Relaxed structures: GaAs0.375Sb0.625/In0.1875Al0.8125As on InP(001)

Each layer is strained to the substrate's lattice, and an alloy is one quasirandom cell.

A superlattice of the two layers (Al20As35Ga24In4Sb13), relaxed in r2SCAN:
96
Lattice="8.3226 0 0 0 8.3226 0 0 0 34.7343" pbc="T T T"
Ga 4.07 0.026 0.734
Ga 4.069 4.137 0.77
Ga 0.102 4.163 0.774
Ga 0.103 8.32 0.767
As 2.1 0.013 2.23
Sb 6.231 0.014 2.231
As 2.093 4.149 2.245
Sb 6.237 4.148 2.246
Ga 2.144 6.245 3.614
Ga 2.086 2.079 3.674
Ga 6.243 2.078 3.825
Ga 6.148 6.246 3.767
As 0.029 2.079 5.143
As 4.135 2.08 5.135
As 4.116 6.243 5.134
Sb 0.019 6.245 5.194
Ga 4.144 0.004 6.523
Ga 4.144 4.159 6.524
Ga 0.009 0.125 6.64
Ga 0.01 4.038 6.64
Sb 2.113 0.042 8.165
Sb 6.204 0.039 8.171
Sb 2.114 4.122 8.169
Sb 6.204 4.124 8.174
Ga 2.078 6.246 9.671
Ga 6.245 6.246 9.723
Ga 2.188 2.078 9.791
Ga 6.126 2.079 9.836
Sb 0.028 2.081 11.297
As 4.124 2.072 11.288
Sb 0.035 6.247 11.294
Sb 4.13 6.253 11.273
Ga 4.073 4.058 12.739
Ga 4.078 0.108 12.782
Ga 0.108 0.006 12.893
Ga 0.106 4.162 12.883
As 2.129 0.038 14.312
Sb 6.217 0.042 14.322
As 2.145 4.134 14.278
Sb 6.196 4.131 14.282
Ga 2.202 6.234 15.647
Ga 2.109 2.103 15.756
Ga 6.087 6.233 15.807
Ga 6.233 2.105 15.923
Sb 0.023 6.153 17.132
As 0.045 2.178 17.192
As 4.128 2.083 17.256
As 4.104 6.242 17.252
Al 4.135 0.006 18.637
Al 4.135 4.154 18.634
In 0.025 0.071 18.737
Al 0.026 4.077 18.743
As 6.201 4.143 20.048
As 6.106 0.007 20.126
As 2.122 4.143 20.098
As 2.219 0.007 20.178
Al 2.151 2.09 21.507
Al 6.17 2.089 21.475
Al 2.135 6.224 21.482
Al 6.188 6.224 21.451
As 8.315 2.077 22.721
As 8.316 6.24 22.719
As 4.168 6.229 22.932
As 4.168 2.088 22.963
Al 4.165 4.165 24.329
In 8.32 4.159 24.313
Al 4.165 8.315 24.337
In 8.321 8.32 24.316
As 2.19 4.162 25.794
As 6.135 4.162 25.794
As 2.178 8.319 25.817
As 6.147 8.319 25.817
Al 2.132 2.093 27.168
Al 6.195 2.093 27.16
Al 2.131 6.227 27.17
Al 6.195 6.227 27.162
As 8.319 2.175 28.448
As 8.318 6.145 28.444
As 4.171 2.079 28.608
As 4.17 6.242 28.609
Al 8.315 4.163 29.921
In 8.311 8.318 29.933
Al 4.173 4.16 29.98
Al 4.173 8.322 29.988
As 2.067 4.164 31.31
As 6.259 4.163 31.361
As 2.165 8.319 31.405
As 6.16 8.319 31.458
Al 2.077 2.1 32.701
Al 2.093 6.221 32.718
Al 6.245 2.1 32.774
Al 6.235 6.221 32.789
As 0.039 2.084 34.111
As 4.122 2.103 34.088
As 0.041 6.239 34.111
As 4.126 6.22 34.13
